Relaxed surfaces of TaCo (R-3m)

Miller indices refer to the conventional cell with roughly a = 4.9 Å, c = 51.8 Å. A slab's termination, or an adsorbate's site, needn't be the most stable one. Unless it was free, the lattice is the bulk crystal's, which may come from another functional.

A (0001) slab (13 Co and 13 Ta atoms, net moment 0.8 μB), relaxed in r2SCAN with the first 13 atoms held:
26
Lattice="4.82 0 0 2.41 4.3187 0 0 0 30.7016" pbc="T T F"
Ta 2.41 3.623 6.349
Co 4.82 2.242 6.431
Ta 2.41 0.788 6.897
Co 4.82 0.753 8.391
Co 3.619 2.897 8.426
Co 6.021 2.897 8.426
Ta 2.41 0.734 9.527
Ta 4.82 2.163 10.78
Ta 2.41 3.614 10.832
Ta 2.41 0.741 12.107
Co 3.647 2.862 13.136
Co 5.993 2.862 13.136
Co 4.82 0.753 13.159
Ta 2.41 0.721 14.866
Ta 2.41 3.598 15.203
Ta 4.82 2.156 15.557
Co 1.234 0.018 17.269
Co 3.586 0.018 17.269
Co 2.41 2.13 17.253
Ta 4.82 2.154 18.295
Ta 2.41 0.737 19.592
Ta 2.41 3.587 19.57
Ta 4.82 2.162 20.978
Co 1.203 0.004 21.766
Co 3.617 0.004 21.766
Co 2.41 2.165 21.753

A (0001) slab (13 Co and 13 Ta atoms, net moment 0.8 μB), relaxed in r2SCAN with the first 13 atoms held:
26
Lattice="4.82 0 0 2.41 4.3187 0 0 0 30.7016" pbc="T T F"
Co 2.41 2.158 6.438
Co 3.613 4.315 6.427
Co 6.027 4.315 6.427
Ta 4.82 2.155 7.212
Ta 2.41 0.731 8.599
Ta 2.41 3.58 8.625
Ta 4.82 2.14 9.895
Co 1.237 0.018 10.924
Co 3.583 0.018 10.924
Co 2.41 2.127 10.946
Ta 4.82 2.159 12.651
Ta 2.41 3.6 12.995
Ta 2.41 0.722 13.338
Co 4.82 0.756 15.039
Co 3.645 2.868 15.063
Co 5.995 2.868 15.063
Ta 2.41 0.741 16.093
Ta 4.82 2.166 17.409
Ta 2.41 3.608 17.405
Ta 2.41 0.736 18.676
Co 4.82 0.755 19.815
Co 3.621 2.898 19.783
Co 6.019 2.898 19.783
Ta 2.41 0.793 21.306
Co 4.82 2.241 21.777
Ta 2.41 3.624 21.857

A (0001) slab with C added as an adsorbate (1 C, 39 Co and 39 Ta atoms, net moment 2.2 μB), relaxed in r2SCAN with the first 39 atoms held:
79
Lattice="7.23 4.3187 0 -7.23 4.3187 0 0 0 30.7016" pbc="T T F"
Co -2.41 2.158 6.438
Co 2.41 2.158 6.438
Co -6.027 4.315 6.427
Co -3.613 4.315 6.427
Co -1.207 4.315 6.427
Co 1.207 4.315 6.427
Co 3.613 4.315 6.427
Co 6.027 4.315 6.427
Co 0 6.477 6.438
Ta 0 2.155 7.212
Ta -2.41 6.474 7.212
Ta 2.41 6.474 7.212
Ta -2.41 3.58 8.625
Ta 2.41 3.58 8.625
Ta -4.82 5.05 8.599
Ta 0 5.05 8.599
Ta 4.82 5.05 8.599
Ta 0 7.899 8.625
Ta 0 2.14 9.895
Ta -2.41 6.458 9.895
Ta 2.41 6.458 9.895
Co -2.41 2.127 10.946
Co 2.41 2.127 10.946
Co -5.993 4.337 10.924
Co -3.647 4.337 10.924
Co -1.173 4.337 10.924
Co 1.173 4.337 10.924
Co 3.647 4.337 10.924
Co 5.993 4.337 10.924
Co 0 6.446 10.946
Ta 0 2.159 12.651
Ta -2.41 6.477 12.651
Ta 2.41 6.477 12.651
Ta -2.41 3.6 12.995
Ta 2.41 3.6 12.995
Ta 0 7.918 12.995
Ta -4.82 5.041 13.338
Ta 0 5.041 13.338
Ta 4.82 5.041 13.338
Co 0.005 0.754 15.042
Co -2.409 5.069 15.041
Co 2.408 5.072 15.042
Co -3.649 2.861 15.062
Co -1.169 2.861 15.061
Co 1.174 2.866 15.069
Co 3.642 2.866 15.06
Co -1.229 7.184 15.061
Co 1.239 7.185 15.069
Ta -4.834 5.057 16.089
Ta 0.018 5.057 16.089
Ta 4.822 5.061 16.076
Ta 0.005 2.16 17.44
Ta -2.408 3.587 17.37
Ta 2.417 3.612 17.413
Ta -2.408 6.477 17.35
Ta 2.408 6.479 17.44
Ta -0.003 7.931 17.413
Ta -4.811 5.044 18.672
Ta -0.006 5.044 18.672
Ta 4.822 5.052 18.676
Co -2.408 5.058 19.64
Co 3.651 2.871 19.71
Co -1.235 7.189 19.71
Co -3.637 2.922 19.791
Co -1.179 2.922 19.79
Co 1.226 2.894 19.817
Co 1.188 7.213 19.817
Co -0.037 0.744 19.869
Co 2.452 5.062 19.869
Ta -5.032 5.075 21.301
Ta 0.218 5.068 21.3
Ta 4.819 5.376 21.377
Co -2.406 6.178 21.705
Co 0.041 2.298 21.803
Ta -2.407 3.819 21.838
Co 2.368 6.617 21.801
Ta 2.698 3.518 21.928
Ta -0.28 7.838 21.925
C 4.823 3.572 22.375

A (0001) slab (39 Co and 39 Ta atoms, net moment 0.9 μB), relaxed in r2SCAN with the first 39 atoms held:
78
Lattice="7.23 4.3187 0 -7.23 4.3187 0 0 0 30.7016" pbc="T T F"
Co -2.41 2.158 6.438
Co 2.41 2.158 6.438
Co -6.027 4.315 6.427
Co -3.613 4.315 6.427
Co -1.207 4.315 6.427
Co 1.207 4.315 6.427
Co 3.613 4.315 6.427
Co 6.027 4.315 6.427
Co 0 6.477 6.438
Ta 0 2.155 7.212
Ta -2.41 6.474 7.212
Ta 2.41 6.474 7.212
Ta -2.41 3.58 8.625
Ta 2.41 3.58 8.625
Ta -4.82 5.05 8.599
Ta 0 5.05 8.599
Ta 4.82 5.05 8.599
Ta 0 7.899 8.625
Ta 0 2.14 9.895
Ta -2.41 6.458 9.895
Ta 2.41 6.458 9.895
Co -2.41 2.127 10.946
Co 2.41 2.127 10.946
Co -5.993 4.337 10.924
Co -3.647 4.337 10.924
Co -1.173 4.337 10.924
Co 1.173 4.337 10.924
Co 3.647 4.337 10.924
Co 5.993 4.337 10.924
Co 0 6.446 10.946
Ta 0 2.159 12.651
Ta -2.41 6.477 12.651
Ta 2.41 6.477 12.651
Ta -2.41 3.6 12.995
Ta 2.41 3.6 12.995
Ta 0 7.918 12.995
Ta -4.82 5.041 13.338
Ta 0 5.041 13.338
Ta 4.82 5.041 13.338
Co 0 0.75 15.041
Co -2.41 5.067 15.042
Co 2.41 5.069 15.041
Co -3.644 2.86 15.065
Co -1.176 2.86 15.065
Co 1.174 2.862 15.067
Co 3.643 2.863 15.061
Co -1.233 7.182 15.061
Co 1.236 7.181 15.067
Ta -4.827 5.05 16.094
Ta 0.007 5.05 16.094
Ta 4.82 5.053 16.094
Ta 0 2.155 17.421
Ta -2.41 3.595 17.399
Ta 2.407 3.598 17.411
Ta -2.41 6.476 17.376
Ta 2.41 6.474 17.421
Ta 0.003 7.916 17.411
Ta -4.801 5.046 18.672
Ta -0.019 5.046 18.672
Ta 4.82 5.025 18.677
Co -0.005 0.726 19.81
Co -3.614 2.879 19.796
Co -1.206 2.879 19.796
Co 1.194 2.879 19.788
Co 3.634 2.876 19.751
Co 2.415 5.044 19.81
Co -2.41 5.073 19.788
Co -1.224 7.195 19.751
Co 1.216 7.198 19.788
Ta -4.941 5.063 21.286
Ta 0.121 5.063 21.286
Ta 4.82 5.139 21.309
Co -0.022 2.216 21.785
Ta -2.41 3.72 21.842
Co -2.41 6.461 21.782
Co 2.432 6.534 21.785
Ta 2.518 3.53 21.851
Ta -0.108 7.849 21.851

A (0001) slab with CH3 added as an adsorbate (1 C, 39 Co, 3 H and 39 Ta atoms, net moment 1.7 μB), relaxed in r2SCAN with the first 39 atoms held:
82
Lattice="7.23 4.3187 0 -7.23 4.3187 0 0 0 30.7016" pbc="T T F"
Ta -2.41 3.623 6.349
Ta 2.41 3.623 6.349
Ta 0 7.942 6.349
Co 0 2.242 6.431
Co -2.41 6.561 6.431
Co 2.41 6.561 6.431
Ta -4.82 5.106 6.897
Ta 0 5.106 6.897
Ta 4.82 5.106 6.897
Co 0 0.753 8.391
Co -3.619 2.897 8.426
Co -1.201 2.897 8.426
Co 1.201 2.897 8.426
Co 3.619 2.897 8.426
Co -2.41 5.072 8.391
Co 2.41 5.072 8.391
Co -1.209 7.215 8.426
Co 1.209 7.215 8.426
Ta -4.82 5.053 9.527
Ta 0 5.053 9.527
Ta 4.82 5.053 9.527
Ta 0 2.163 10.78
Ta -2.41 3.614 10.832
Ta 2.41 3.614 10.832
Ta -2.41 6.481 10.78
Ta 2.41 6.481 10.78
Ta 0 7.932 10.832
Ta -4.82 5.059 12.107
Ta 0 5.059 12.107
Ta 4.82 5.059 12.107
Co -3.647 2.862 13.136
Co -1.173 2.862 13.136
Co 1.173 2.862 13.136
Co 3.647 2.862 13.136
Co -1.237 7.181 13.136
Co 1.237 7.181 13.136
Co 0 0.753 13.159
Co -2.41 5.072 13.159
Co 2.41 5.072 13.159
Ta -4.82 5.041 14.867
Ta -0.001 5.041 14.862
Ta 4.82 5.041 14.862
Ta -2.411 3.6 15.2
Ta 2.41 3.598 15.199
Ta 0.001 7.919 15.2
Ta 0 2.159 15.554
Ta -2.411 6.478 15.554
Ta 2.41 6.476 15.551
Co -2.408 2.131 17.243
Co -0.003 6.45 17.243
Co 2.409 2.126 17.254
Co -5.995 4.339 17.273
Co -3.646 4.339 17.272
Co -1.173 4.335 17.26
Co 1.178 4.339 17.264
Co 3.641 4.339 17.264
Co 5.992 4.335 17.26
Ta 0.005 2.145 18.293
Ta -2.416 6.464 18.293
Ta 2.409 6.483 18.293
Ta 2.409 3.582 19.546
Ta -2.4 3.587 19.556
Ta -4.821 5.042 19.622
Ta 0.005 5.057 19.573
Ta 4.814 5.056 19.573
Ta -0.011 7.906 19.556
Ta 0.025 2.143 20.971
Ta -2.438 6.462 20.971
Ta 2.409 6.542 20.978
Co -2.412 2.171 21.724
Co -1.192 4.316 21.738
Co 1.223 4.318 21.73
Co 3.594 4.318 21.729
Co 6.01 4.316 21.737
Co -0.001 6.49 21.723
Co -6.039 4.333 21.835
Co -3.603 4.333 21.836
Co 2.409 2.15 21.859
C -4.823 5.075 23.339
H 2.406 1.794 23.768
H -5.72 4.566 23.774
H -3.927 4.566 23.775

A (0001) slab with CH3 added as an adsorbate (1 C, 39 Co, 3 H and 39 Ta atoms, net moment 2.1 μB), relaxed in r2SCAN with the first 39 atoms held:
82
Lattice="7.23 4.3187 0 -7.23 4.3187 0 0 0 30.7016" pbc="T T F"
Co -2.41 2.158 6.438
Co 2.41 2.158 6.438
Co -6.027 4.315 6.427
Co -3.613 4.315 6.427
Co -1.207 4.315 6.427
Co 1.207 4.315 6.427
Co 3.613 4.315 6.427
Co 6.027 4.315 6.427
Co 0 6.477 6.438
Ta 0 2.155 7.212
Ta -2.41 6.474 7.212
Ta 2.41 6.474 7.212
Ta -2.41 3.58 8.625
Ta 2.41 3.58 8.625
Ta -4.82 5.05 8.599
Ta 0 5.05 8.599
Ta 4.82 5.05 8.599
Ta 0 7.899 8.625
Ta 0 2.14 9.895
Ta -2.41 6.458 9.895
Ta 2.41 6.458 9.895
Co -2.41 2.127 10.946
Co 2.41 2.127 10.946
Co -5.993 4.337 10.924
Co -3.647 4.337 10.924
Co -1.173 4.337 10.924
Co 1.173 4.337 10.924
Co 3.647 4.337 10.924
Co 5.993 4.337 10.924
Co 0 6.446 10.946
Ta 0 2.159 12.651
Ta -2.41 6.477 12.651
Ta 2.41 6.477 12.651
Ta -2.41 3.6 12.995
Ta 2.41 3.6 12.995
Ta 0 7.918 12.995
Ta -4.82 5.041 13.338
Ta 0 5.041 13.338
Ta 4.82 5.041 13.338
Co 0 0.754 15.045
Co -2.411 5.069 15.04
Co 2.409 5.07 15.039
Co -3.644 2.864 15.063
Co -1.174 2.862 15.069
Co 1.172 2.862 15.067
Co 3.643 2.863 15.06
Co -1.236 7.185 15.063
Co 1.237 7.185 15.063
Ta -4.826 5.056 16.092
Ta 0.003 5.05 16.089
Ta 4.826 5.058 16.095
Ta -0.001 2.156 17.447
Ta -2.413 3.594 17.405
Ta 2.403 3.593 17.403
Ta -2.416 6.474 17.378
Ta 2.411 6.477 17.399
Ta 0.004 7.922 17.4
Ta -4.808 5.043 18.703
Ta 4.801 5.027 18.68
Ta -0.012 5.057 18.656
Co -1.216 7.198 19.744
Co 0.013 0.748 19.845
Co -3.625 2.884 19.769
Co -1.191 2.887 19.81
Co 1.197 2.884 19.798
Co 3.623 2.871 19.762
Co -2.423 5.064 19.783
Co 2.411 5.068 19.769
Co 1.222 7.206 19.782
Ta 0.052 4.937 21.257
Ta 4.949 5.185 21.309
Ta -4.971 5.167 21.418
Co -2.388 6.515 21.738
Ta -2.483 3.699 21.829
Co 2.435 6.493 21.763
Ta -0.049 7.77 21.824
Co -0.04 2.205 21.864
Ta 2.523 3.627 21.853
C 1.527 2.053 23.332
H 0.422 2.121 23.623
H 1.884 1.168 23.881
H 1.972 2.91 23.9

A (0001) slab (39 Co and 39 Ta atoms, net moment 2.4 μB), relaxed in r2SCAN with the first 39 atoms held:
78
Lattice="7.23 4.3187 0 -7.23 4.3187 0 0 0 30.7016" pbc="T T F"
Co -2.41 2.158 6.438
Co 2.41 2.158 6.438
Co -6.027 4.315 6.427
Co -3.613 4.315 6.427
Co -1.207 4.315 6.427
Co 1.207 4.315 6.427
Co 3.613 4.315 6.427
Co 6.027 4.315 6.427
Co 0 6.477 6.438
Ta 0 2.155 7.212
Ta -2.41 6.474 7.212
Ta 2.41 6.474 7.212
Ta -2.41 3.58 8.625
Ta 2.41 3.58 8.625
Ta -4.82 5.05 8.599
Ta 0 5.05 8.599
Ta 4.82 5.05 8.599
Ta 0 7.899 8.625
Ta 0 2.14 9.895
Ta -2.41 6.458 9.895
Ta 2.41 6.458 9.895
Co -2.41 2.127 10.946
Co 2.41 2.127 10.946
Co -5.993 4.337 10.924
Co -3.647 4.337 10.924
Co -1.173 4.337 10.924
Co 1.173 4.337 10.924
Co 3.647 4.337 10.924
Co 5.993 4.337 10.924
Co 0 6.446 10.946
Ta 0 2.159 12.651
Ta -2.41 6.477 12.651
Ta 2.41 6.477 12.651
Ta -2.41 3.6 12.995
Ta 2.41 3.6 12.995
Ta 0 7.918 12.995
Ta -4.82 5.041 13.338
Ta 0 5.041 13.338
Ta 4.82 5.041 13.338
Co 0 0.752 15.04
Co -2.41 5.069 15.038
Co 2.409 5.069 15.038
Co -3.644 2.863 15.061
Co -1.174 2.863 15.063
Co 1.174 2.863 15.063
Co 3.644 2.863 15.061
Co -1.235 7.183 15.061
Co 1.235 7.183 15.061
Ta -4.824 5.054 16.092
Ta 0 5.05 16.092
Ta 4.823 5.054 16.092
Ta 0 2.158 17.427
Ta -2.408 3.598 17.402
Ta 2.408 3.598 17.403
Ta -2.412 6.477 17.396
Ta 2.412 6.477 17.399
Ta 0 7.917 17.405
Ta -4.81 5.037 18.676
Ta 4.81 5.035 18.676
Ta -0.001 5.056 18.669
Co -0.001 0.737 19.825
Co -3.617 2.884 19.772
Co -1.202 2.888 19.796
Co 1.201 2.887 19.796
Co 3.618 2.884 19.77
Co -2.413 5.065 19.81
Co 2.412 5.064 19.811
Co -1.216 7.201 19.775
Co 1.216 7.202 19.778
Ta 0.008 5.035 21.29
Ta -4.89 5.122 21.309
Ta 4.882 5.126 21.31
Co -0.003 2.24 21.785
Co -2.419 6.546 21.771
Co 2.421 6.545 21.773
Ta 2.472 3.646 21.856
Ta -2.467 3.657 21.855
Ta -0.005 7.849 21.86

A (1 1 -2 12) slab (65 Co and 65 Ta atoms, net moment 14.6 μB), relaxed in r2SCAN:
130
Lattice="8.4216 0 0 2.6388 19.9491 0 0 0 25.8547" pbc="T T F"
Co 8.601 8.224 7.722
Co 5.901 18.284 7.656
Ta 4.398 8.726 8.239
Ta 9.983 18.743 8.181
Ta 8.696 14.812 8.519
Ta 3.106 15.291 8.452
Co 2.302 7.488 8.607
Co 6.599 7.505 8.627
Co 6.377 12.953 8.63
Co 7.86 17.423 8.564
Co 3.769 17.683 8.587
Ta 1.675 0.275 8.673
Ta 4.536 0.256 8.682
Co 0.841 3.042 8.711
Ta 3.078 4.839 8.721
Ta 1.694 10.15 8.708
Ta 7.227 10.188 8.721
Co 5.174 2.955 8.766
Co 6.07 5.111 8.847
Co 2.365 12.903 8.752
Ta 5.951 15.571 8.761
Ta 8.743 5.477 8.89
Ta 7.297 1.265 9.256
Ta 4.444 11.183 9.312
Co 8.693 12.17 9.568
Co 10.041 16.832 9.582
Co 3.078 2.28 9.666
Co 4.488 6.769 9.657
Ta 8.712 7.818 10.197
Ta 5.809 17.849 10.152
Ta 4.466 13.689 10.519
Co 3.747 16.264 10.647
Ta 7.389 3.655 10.654
Co 2.395 6.231 10.741
Ta 7.279 13.939 10.745
Co 7.964 16.35 10.692
Co 1.021 1.673 10.802
Co 5.231 1.686 10.838
Co 1.705 3.947 10.829
Co 6.611 6.245 10.782
Ta 3.076 8.919 10.823
Ta 5.898 8.908 10.803
Co 6.564 11.547 10.822
Co 2.333 11.58 10.8
Ta 2.996 18.977 10.768
Ta 8.603 18.988 10.768
Ta 10.111 14.246 10.873
Ta 4.558 4.21 10.985
Ta 3.161 0.172 11.414
Ta 8.698 10.104 11.446
Co 8.73 5.654 11.791
Co 5.82 15.723 11.752
Co 7.359 1.096 11.903
Co 4.511 10.989 11.904
Ta 10.071 16.613 12.269
Ta 4.52 6.592 12.35
Ta 3.154 2.533 12.777
Ta 8.685 12.485 12.803
Co 3.787 15.133 12.809
Co 5.967 2.777 12.927
Co 2.432 5.06 12.86
Co 6.656 5.058 12.886
Ta 3.076 12.752 12.927
Co 7.993 15.101 12.874
Ta 7.241 17.747 12.889
Ta 4.441 17.781 12.901
Co 1.081 0.495 12.994
Co 5.278 0.497 12.969
Ta 1.71 7.723 12.954
Ta 7.332 7.757 12.966
Co 2.365 10.371 13.046
Co 6.58 10.403 12.981
Ta 8.78 3.022 13.078
Ta 5.888 13.019 13.052
Ta 10.053 18.912 13.504
Ta 4.502 8.891 13.586
Co 4.576 4.459 13.952
Co 10.062 14.514 13.95
Co 8.754 9.781 14.102
Co 5.844 19.85 14.063
Ta 8.774 5.383 14.441
Ta 5.876 15.4 14.409
Ta 7.376 1.344 14.87
Co 1.808 1.608 15.026
Co 6.703 3.869 15.016
Ta 4.463 11.258 14.982
Co 8.01 13.957 15.033
Ta 3.076 16.585 15.031
Co 2.492 3.882 15.053
Ta 3.156 6.527 15.086
Ta 5.97 6.515 15.087
Ta 7.294 11.564 15.11
Co 3.819 13.924 15.055
Ta 8.675 16.596 15.052
Co 3.756 19.273 15.114
Co 7.962 19.259 15.073
Ta 4.546 1.9 15.201
Co 2.404 9.24 15.208
Co 6.609 9.154 15.163
Ta 1.686 11.815 15.336
Ta 8.764 7.654 15.703
Ta 5.862 17.686 15.657
Co 0.435 3.275 16.189
Co 10.085 18.735 16.198
Co 4.532 8.672 16.272
Co 5.88 13.334 16.286
Ta 10.129 14.32 16.542
Ta 4.637 4.289 16.598
Ta 3.192 0.078 16.965
Co 5.864 0.444 17.008
Ta 0.435 0.716 17.134
Co 2.672 2.513 17.144
Co 6.76 2.6 17.089
Ta 8.623 9.933 17.093
Co 3.787 12.601 17.103
Ta 7.346 15.315 17.134
Ta 4.458 15.354 17.147
Ta 1.838 5.28 17.182
Ta 7.399 5.299 17.173
Co 8.196 12.551 17.224
Co 3.85 18.016 17.248
Co 7.974 17.999 17.228
Co 2.383 7.821 17.268
Co 6.713 8.081 17.29
Ta 5.877 10.692 17.336
Ta 3.046 10.213 17.403
Ta 10.176 16.778 17.616
Ta 4.59 6.761 17.674
Co 5.973 17.28 18.133
Co 8.673 7.22 18.199

A (11-20) slab (65 Co and 65 Ta atoms, net moment 22.5 μB), relaxed in r2SCAN:
130
Lattice="8.4216 0 0 2.9301 17.4437 0 0 0 27.2501" pbc="T T F"
Co 4.665 1.867 7.52
Co 1.895 10.476 7.629
Co 6.712 15.704 7.562
Co 6.627 10.69 7.728
Ta 0.119 0.056 8.561
Ta 2.972 0.297 8.668
Co 7.02 2.145 8.707
Co 4.358 10.812 8.733
Co 4.528 15.346 8.726
Ta 8.617 17.254 8.671
Ta 5.677 4.39 8.763
Ta 8.483 4.352 8.818
Ta 2.868 5.733 8.821
Co 7.092 6.779 8.833
Ta 8.582 9.001 8.845
Ta 3.038 13.043 8.803
Ta 5.862 13.111 8.802
Ta 2.899 3.1 8.855
Ta 3.052 8.572 8.897
Ta 8.635 11.791 8.908
Ta 8.678 14.456 8.887
Co 5.766 8.77 8.961
Co 0.818 2.055 9.809
Co 4.951 6.734 9.825
Co 9.292 6.767 9.77
Co 10.787 15.471 9.809
Co 5.039 2.124 9.905
Co 6.58 15.397 9.928
Co 2.346 10.74 10.017
Co 6.501 10.757 10.024
Ta 7.172 0.343 11.064
Co 2.883 2.084 11.141
Ta 7.128 5.718 11.128
Ta 4.441 17.183 11.077
Ta 4.343 0.045 11.174
Ta 7.142 3.104 11.205
Ta 1.496 4.435 11.157
Ta 4.348 4.422 11.175
Co 2.925 6.765 11.15
Ta 7.172 8.477 11.233
Co 1.55 8.747 11.192
Co 8.649 10.725 11.224
Ta 4.444 11.813 11.243
Ta 7.251 13.124 11.217
Ta 10.091 13.107 11.203
Ta 4.467 14.425 11.209
Co 8.733 15.456 11.162
Ta 4.338 9.053 11.286
Co 0.841 2.071 12.316
Co 9.252 6.787 12.341
Co 10.788 15.475 12.339
Co 5.054 2.083 12.421
Co 5.08 6.803 12.352
Co 2.323 10.725 12.439
Co 6.569 15.461 12.431
Co 6.542 10.74 12.455
Ta 0.146 0.058 13.625
Ta 2.941 0.347 13.625
Co 7.13 2.091 13.616
Ta 2.951 3.102 13.61
Ta 8.574 4.427 13.605
Ta 5.771 4.455 13.603
Ta 2.967 5.726 13.594
Co 7.195 6.808 13.565
Co 5.822 8.78 13.625
Ta 8.656 9.096 13.575
Ta 3.069 13.134 13.645
Ta 5.872 13.105 13.647
Ta 8.692 14.458 13.64
Co 4.513 15.47 13.634
Ta 8.702 17.213 13.625
Ta 2.987 8.465 13.675
Co 4.448 10.752 13.685
Ta 8.677 11.834 13.657
Co 5.074 2.099 14.819
Co 5.101 6.82 14.795
Co 9.32 6.835 14.811
Co 6.589 15.477 14.829
Co 0.855 2.086 14.912
Co 2.392 10.773 14.909
Co 6.563 10.757 14.899
Co 10.802 15.489 14.934
Ta 7.176 3.135 16.041
Ta 4.392 4.436 16.033
Ta 1.552 4.454 16.048
Ta 7.199 5.747 16.007
Co 2.994 6.835 16.026
Ta 7.305 8.507 15.964
Ta 4.471 9.083 16.018
Ta 4.501 14.456 16.045
Ta 4.37 0.072 16.076
Co 2.91 2.104 16.088
Co 1.671 8.814 16.059
Co 8.718 10.795 16.1
Ta 4.515 11.842 16.122
Ta 7.295 13.138 16.075
Ta 10.147 13.125 16.094
Co 8.76 15.476 16.109
Ta 7.202 0.377 16.173
Ta 4.471 17.217 16.186
Co 5.142 6.803 17.226
Co 9.297 6.82 17.233
Co 5.063 2.163 17.322
Co 6.605 15.436 17.345
Co 0.856 2.089 17.441
Co 6.692 10.827 17.426
Co 10.825 15.505 17.441
Co 2.351 10.793 17.48
Ta 3.008 5.77 18.342
Co 5.877 8.79 18.289
Ta 2.965 3.105 18.363
Ta 5.781 4.45 18.448
Ta 8.605 4.518 18.447
Ta 3.061 8.56 18.405
Ta 8.591 8.988 18.353
Co 4.551 10.781 18.417
Ta 8.775 11.827 18.429
Ta 3.16 13.208 18.432
Ta 8.744 14.46 18.395
Co 7.115 2.214 18.524
Co 7.285 6.749 18.517
Ta 5.966 13.17 18.487
Co 4.623 15.416 18.543
Ta 3.026 0.306 18.579
Ta 8.671 17.264 18.582
Ta 0.173 0.061 18.689
Co 5.016 6.871 19.522
Co 1.327 7.085 19.622
Co 4.931 1.856 19.688
Co 6.978 15.693 19.73

A (01-12) slab (39 Co and 39 Ta atoms, net moment 8.6 μB), relaxed in r2SCAN with the first 26 atoms held:
78
Lattice="4.82 0 0 0 17.6411 0 0 0 27.0217" pbc="T T F"
Ta 2.41 8.244 11.72
Ta 0 17.119 11.749
Co 2.41 1.159 12.035
Co 0 9.854 12.053
Ta 0 2.2 12.18
Ta 2.41 10.926 12.281
Ta 0 4.777 12.536
Ta 2.41 13.502 12.636
Co 2.41 5.849 12.763
Co 0 14.544 12.781
Ta 0 7.458 13.096
Ta 2.41 16.225 13.067
Ta 2.41 3.3 13.785
Ta 0 12.026 13.875
Co 1.237 0.865 14.124
Co 3.583 0.865 14.124
Co 1.195 9.569 14.221
Co 3.625 9.569 14.221
Co 2.41 7.528 14.543
Ta 0 16.349 14.543
Co 1.195 5.487 14.865
Co 3.625 5.487 14.865
Co 1.237 14.191 14.962
Co 3.583 14.191 14.962
Ta 0 3.031 15.212
Ta 2.41 11.756 15.302
Ta 2.41 0.143 7.569
Co 0 1.534 7.689
Ta 0 8.932 7.82
Co 2.41 10.341 7.788
Ta 2.41 2.773 8.059
Ta 0 11.563 8.102
Ta 2.41 5.407 8.377
Co 0 6.565 8.507
Co 2.41 15.335 8.481
Ta 0 14.186 8.617
Ta 0 16.981 8.794
Ta 2.41 8.09 8.936
Ta 0 3.978 9.386
Ta 2.41 12.645 9.475
Co 1.169 1.525 9.849
Co 3.651 1.525 9.849
Co 1.221 10.244 9.98
Co 3.599 10.244 9.98
Co 0 8.177 10.34
Ta 2.41 16.991 10.296
Co 1.21 6.099 10.598
Co 3.61 6.099 10.598
Co 1.189 14.83 10.7
Co 3.63 14.83 10.7
Ta 2.41 3.684 10.932
Ta 0 12.416 11.032
Ta 0 7.582 16.001
Ta 2.41 16.394 16.129
Co 0 0.482 16.295
Co 2.41 9.207 16.321
Ta 2.41 1.534 16.399
Ta 0 10.291 16.516
Ta 2.41 4.14 16.808
Ta 0 12.9 16.885
Co 0 5.167 16.973
Co 2.41 13.98 17.11
Ta 2.41 6.876 17.499
Ta 0 15.613 17.554
Ta 0 2.594 17.971
Ta 2.41 11.377 18.061
Co 1.174 0.214 18.404
Co 3.646 0.214 18.404
Co 1.206 8.979 18.474
Co 3.614 8.979 18.474
Co 0 6.872 18.58
Ta 2.41 15.69 18.979
Co 1.209 4.71 19.051
Co 3.611 4.71 19.051
Ta 2.41 2.355 19.231
Co 1.181 13.402 19.198
Co 3.639 13.402 19.198
Ta 0 11.113 19.367
